Relaxed structures from a DFT study of gaseous Mo(NtBu)2(NMe2)2; name: bis(tert-butylimido)bis(dimethylamido)molybdenum

They can include metastable forms and fragments. An ion may have rearranged or come apart. Learned potentials proposed many of the starting structures.

The cation of Mo(NtBu)2(NMe2)2 (12 C, 30 H, 1 Mo and 4 N atoms, charge +1, doublet), relaxed in ωB97X-D3(BJ):
47
pbc="F F F"
Mo -0.234 -0.782 -0.126
C 2.893 1.097 1.061
C 1.732 0.567 1.914
C 0.87 1.721 2.442
C 2.251 -0.296 3.071
N 0.902 -0.271 1.067
H 2.515 1.697 0.22
H 3.492 0.264 0.66
H 3.553 1.73 1.672
H 0.005 1.334 3.004
H 1.463 2.357 3.116
H 0.5 2.342 1.614
H 2.842 -1.144 2.69
H 1.414 -0.691 3.667
H 2.895 0.301 3.734
C -2.267 2.433 -0.304
C -1.359 1.848 -1.395
C -2.117 1.728 -2.724
C -0.091 2.692 -1.566
N -0.986 0.505 -0.979
H -3.164 1.809 -0.17
H -1.734 2.49 0.656
H -2.589 3.447 -0.585
H -1.475 1.288 -3.503
H -3.011 1.097 -2.608
H -2.437 2.723 -3.07
H 0.454 2.772 -0.614
H -0.349 3.707 -1.903
H 0.578 2.241 -2.316
C 0.898 -1.585 -2.957
N 0.954 -1.794 -1.53
C 1.934 -2.755 -1.081
H 0.842 -2.554 -3.483
H 0.045 -0.95 -3.221
H 1.834 -1.09 -3.278
H 1.829 -3.7 -1.641
H 1.839 -2.936 -0.003
H 2.944 -2.353 -1.286
C -2.949 -1.999 0.212
N -1.557 -1.945 0.655
C -1.341 -2.676 1.903
H -3.081 -1.432 -0.718
H -3.615 -1.579 0.985
H -3.247 -3.046 0.035
H -0.294 -2.597 2.222
H -1.593 -3.741 1.762
H -1.988 -2.273 2.701

The anion of Mo(NtBu)2(NMe2)2 (12 C, 30 H, 1 Mo and 4 N atoms, charge -1, doublet), relaxed in ωB97X-D3(BJ):
47
pbc="F F F"
Mo -0.043 -0.17 0.553
C -3.739 0.942 -0.105
C -2.916 -0.292 -0.519
C -3.793 -1.553 -0.407
C -2.447 -0.123 -1.975
N -1.802 -0.425 0.386
H -4.639 1.065 -0.736
H -4.054 0.846 0.947
H -3.119 1.849 -0.193
H -3.202 -2.442 -0.68
H -4.677 -1.497 -1.068
H -4.134 -1.681 0.633
H -1.777 0.746 -2.052
H -3.301 0.006 -2.665
H -1.866 -1.006 -2.287
C 3.218 0.386 -1.076
C 1.902 0.934 -1.659
C 1.966 2.47 -1.722
C 1.687 0.366 -3.073
N 0.801 0.545 -0.824
H 3.377 0.796 -0.066
H 4.088 0.644 -1.707
H 3.158 -0.709 -0.981
H 1.021 2.868 -2.127
H 2.096 2.878 -0.707
H 2.801 2.818 -2.357
H 2.504 0.655 -3.759
H 1.634 -0.734 -3.03
H 0.732 0.733 -3.483
C 0.628 -2.389 2.513
N 0.876 -1.87 1.19
C 1.081 -2.94 0.245
H 0.457 -1.563 3.219
H 1.484 -2.998 2.886
H -0.272 -3.047 2.549
H 1.946 -3.582 0.53
H 0.197 -3.615 0.157
H 1.283 -2.533 -0.759
C -0.292 2.06 2.569
N 0.403 0.832 2.275
C 1.763 0.869 2.747
H -0.295 2.276 3.662
H -1.341 1.992 2.239
H 0.161 2.949 2.069
H 2.28 -0.07 2.496
H 2.353 1.705 2.299
H 1.815 1.007 3.852
